Relaxed structures from a DFT study of AlClI3 adsorbed on Al/Co-terminated CoAl(110)

They can include metastable forms and reference structures, such as a clean host or a free molecule. Learned potentials proposed many of the starting structures, and made any amorphous part.

A slab (Al33ClCo32I3), relaxed in rev-vdW-DF2 with the first 32 atoms held:
69
Lattice="9.8332 0 0 -3.2777 9.2708 0 0 0 25" pbc="T T F"
Al 0 0 6
Co 2.458 0 6
Al 4.917 0 6
Co 7.375 0 6
Co -0.819 2.318 6
Al 1.639 2.318 6
Co 4.097 2.318 6
Al 6.555 2.318 6
Al -1.639 4.635 6
Co 0.819 4.635 6
Al 3.278 4.635 6
Co 5.736 4.635 6
Co -2.458 6.953 6
Al 0 6.953 6
Co 2.458 6.953 6
Al 4.917 6.953 6
Co 0.819 1.159 8.007
Al 3.278 1.159 8.007
Co 5.736 1.159 8.007
Al 8.194 1.159 8.007
Al 0 3.477 8.007
Co 2.458 3.477 8.007
Al 4.917 3.477 8.007
Co 7.375 3.477 8.007
Co -0.819 5.794 8.007
Al 1.639 5.794 8.007
Co 4.097 5.794 8.007
Al 6.555 5.794 8.007
Al -1.639 8.112 8.007
Co 0.819 8.112 8.007
Al 3.278 8.112 8.007
Co 5.736 8.112 8.007
Co 2.458 0.007 9.983
Al 4.906 0.007 10.014
Al 9.831 0.001 10.036
Al 1.634 2.321 10
Co 4.091 2.316 9.983
Al 6.552 2.312 10.024
Co 8.995 2.323 10.01
Al 3.276 4.637 10.036
Co 5.738 4.622 9.996
Co 0.808 4.651 10.01
Co 2.47 6.948 9.993
Co -2.445 6.955 9.996
Al 0.004 6.958 10.024
Al 4.92 6.951 10.016
Co 4.106 9.261 9.993
Al -1.623 4.624 10.058
Co 0.841 1.212 11.941
Co 5.723 1.167 11.939
Co 2.415 3.438 11.941
Al 6.627 5.744 11.946
Co 0.807 8.121 11.94
Al 4.838 3.485 12.044
Co 4.145 5.849 12.02
Co 5.7 8.049 12.02
Al -1.673 8.184 12.044
Al 3.204 8.164 12.041
Al 8.232 1.11 12.067
Co 7.329 3.419 12.057
Al -0.015 3.487 12.121
Al 1.698 5.775 12.067
Co -0.781 5.857 12.057
Al 3.282 1.156 12.163
I 5.064 6.848 14.305
I 6.89 2.996 14.595
I -0.528 6.411 14.596
Al 7.064 5.434 15.49
Cl 6.756 5.653 17.568

A slab (Al33ClCo32I3), relaxed in rev-vdW-DF2 with the first 32 atoms held:
69
Lattice="9.8332 0 0 -3.2777 9.2708 0 0 0 25" pbc="T T F"
Al 0 0 6
Co 2.458 0 6
Al 4.917 0 6
Co 7.375 0 6
Co -0.819 2.318 6
Al 1.639 2.318 6
Co 4.097 2.318 6
Al 6.555 2.318 6
Al -1.639 4.635 6
Co 0.819 4.635 6
Al 3.278 4.635 6
Co 5.736 4.635 6
Co -2.458 6.953 6
Al 0 6.953 6
Co 2.458 6.953 6
Al 4.917 6.953 6
Co 0.819 1.159 8.007
Al 3.278 1.159 8.007
Co 5.736 1.159 8.007
Al 8.194 1.159 8.007
Al 0 3.477 8.007
Co 2.458 3.477 8.007
Al 4.917 3.477 8.007
Co 7.375 3.477 8.007
Co -0.819 5.794 8.007
Al 1.639 5.794 8.007
Co 4.097 5.794 8.007
Al 6.555 5.794 8.007
Al -1.639 8.112 8.007
Co 0.819 8.112 8.007
Al 3.278 8.112 8.007
Co 5.736 8.112 8.007
Co 2.447 0.016 10.01
Al 4.915 0.002 10.036
Co -0.807 2.32 9.996
Al 1.643 2.323 10.024
Co 4.109 2.313 9.993
Al 6.558 2.316 10.015
Co 0.819 4.642 9.983
Al 3.267 4.643 10.014
Co 5.745 4.626 9.993
Al 8.192 4.637 10.036
Al 4.913 6.948 10.025
Al -0.005 6.957 10
Co 2.452 6.952 9.983
Co 7.356 6.959 10.01
Co 4.099 9.258 9.996
Al -3.262 9.26 10.058
Al 8.266 1.109 11.946
Co 2.446 3.486 11.939
Co -0.798 5.848 11.941
Co 4.084 5.803 11.939
Co 0.776 8.074 11.941
Co 5.783 1.214 12.019
Co 7.339 3.414 12.019
Al -0.034 3.549 12.044
Al 4.843 3.529 12.041
Al 3.198 8.12 12.044
Al 3.336 1.14 12.067
Co 0.858 1.223 12.057
Al 6.593 5.746 12.068
Al -1.654 8.123 12.122
Co 5.69 8.056 12.058
Al 1.643 5.792 12.163
I 6.699 2.216 14.304
I 1.105 1.781 14.595
I 5.248 7.638 14.597
Al 8.696 0.805 15.494
Cl 8.382 1.033 17.57

A slab (Al33ClCo32I3), relaxed in rev-vdW-DF2 with the first 32 atoms held:
69
Lattice="9.8332 0 0 -3.2777 9.2708 0 0 0 25" pbc="T T F"
Al 0 0 6
Co 2.458 0 6
Al 4.917 0 6
Co 7.375 0 6
Co -0.819 2.318 6
Al 1.639 2.318 6
Co 4.097 2.318 6
Al 6.555 2.318 6
Al -1.639 4.635 6
Co 0.819 4.635 6
Al 3.278 4.635 6
Co 5.736 4.635 6
Co -2.458 6.953 6
Al 0 6.953 6
Co 2.458 6.953 6
Al 4.917 6.953 6
Co 0.819 1.159 8.007
Al 3.278 1.159 8.007
Co 5.736 1.159 8.007
Al 8.194 1.159 8.007
Al 0 3.477 8.007
Co 2.458 3.477 8.007
Al 4.917 3.477 8.007
Co 7.375 3.477 8.007
Co -0.819 5.794 8.007
Al 1.639 5.794 8.007
Co 4.097 5.794 8.007
Al 6.555 5.794 8.007
Al -1.639 8.112 8.007
Co 0.819 8.112 8.007
Al 3.278 8.112 8.007
Co 5.736 8.112 8.007
Co 7.366 0.009 9.995
Al 1.634 2.313 10.023
Co 4.082 2.312 9.991
Al 6.553 2.319 10.016
Co 9 2.325 9.993
Al -1.64 4.636 10.036
Co 0.83 4.621 10.009
Co 5.733 4.65 9.995
Co 2.478 6.947 10.014
Co -2.45 6.956 9.98
Al 0.005 6.951 10.004
Al 4.918 6.956 10.034
Al -3.268 9.265 10.007
Co -0.816 9.263 9.983
Al 1.645 9.268 10.039
Al 3.261 4.648 10.056
Co 0.827 1.143 11.931
Al 4.848 3.511 11.928
Co -0.781 5.829 11.943
Co 0.807 8.064 11.947
Co 5.759 8.115 11.93
Al 3.308 1.089 12.046
Al 8.264 1.112 12.049
Co 5.773 1.219 12.02
Co 7.327 3.43 12.018
Al 6.627 5.804 12.048
Co 2.422 3.416 12.052
Al -0.058 3.492 12.067
Al 1.644 5.784 12.115
Co 4.135 5.83 12.076
Al 3.261 8.156 12.091
Al -1.638 8.114 12.166
I 6.375 2.474 14.303
Cl 4.45 5.99 14.443
I 2.175 2.904 14.602
Al 4.391 4.007 15.375
I 4.811 4.033 17.828

A slab (Al33ClCo32I3), relaxed in rev-vdW-DF2 with the first 32 atoms held:
69
Lattice="9.8332 0 0 -3.2777 9.2708 0 0 0 25" pbc="T T F"
Al 0 0 6
Co 2.458 0 6
Al 4.917 0 6
Co 7.375 0 6
Co -0.819 2.318 6
Al 1.639 2.318 6
Co 4.097 2.318 6
Al 6.555 2.318 6
Al -1.639 4.635 6
Co 0.819 4.635 6
Al 3.278 4.635 6
Co 5.736 4.635 6
Co -2.458 6.953 6
Al 0 6.953 6
Co 2.458 6.953 6
Al 4.917 6.953 6
Co 0.819 1.159 8.007
Al 3.278 1.159 8.007
Co 5.736 1.159 8.007
Al 8.194 1.159 8.007
Al 0 3.477 8.007
Co 2.458 3.477 8.007
Al 4.917 3.477 8.007
Co 7.375 3.477 8.007
Co -0.819 5.794 8.007
Al 1.639 5.794 8.007
Co 4.097 5.794 8.007
Al 6.555 5.794 8.007
Al -1.639 8.112 8.007
Co 0.819 8.112 8.007
Al 3.278 8.112 8.007
Co 5.736 8.112 8.007
Co 7.363 0.008 10.011
Al 9.832 -0.001 10.019
Al 1.629 2.321 9.978
Co 4.109 2.304 10.011
Al 6.545 2.313 10.018
Co 8.994 2.326 9.991
Al -1.63 4.634 10.037
Co 0.816 4.65 10.001
Al 3.282 4.632 10.013
Co 5.737 4.63 10.004
Co -2.45 6.954 10.004
Al 0.007 6.962 10.009
Co 2.447 6.954 10.021
Al 4.922 6.951 10.004
Co -0.806 9.264 10.008
Al 4.905 0.006 10.054
Co 0.824 1.225 11.916
Co 2.402 3.432 11.911
Al 8.273 1.11 12.049
Co 7.333 3.411 11.986
Al 6.621 5.749 12.037
Co 4.158 5.832 11.984
Co -0.815 5.914 11.973
Al 3.257 8.128 11.995
Co 5.714 8.052 11.995
Al 3.219 1.188 12.086
Co 5.741 1.172 12.115
Al -0.024 3.493 12.087
Al 4.818 3.523 12.057
Al 1.742 5.703 12.066
Co 0.788 8.112 12.107
Al -1.723 8.203 12.075
Cl 0.35 6.482 13.867
Al 4.869 0.034 13.972
I 4.752 7.039 14.225
I 6.687 2.551 14.304
I 1.258 9.165 16.441
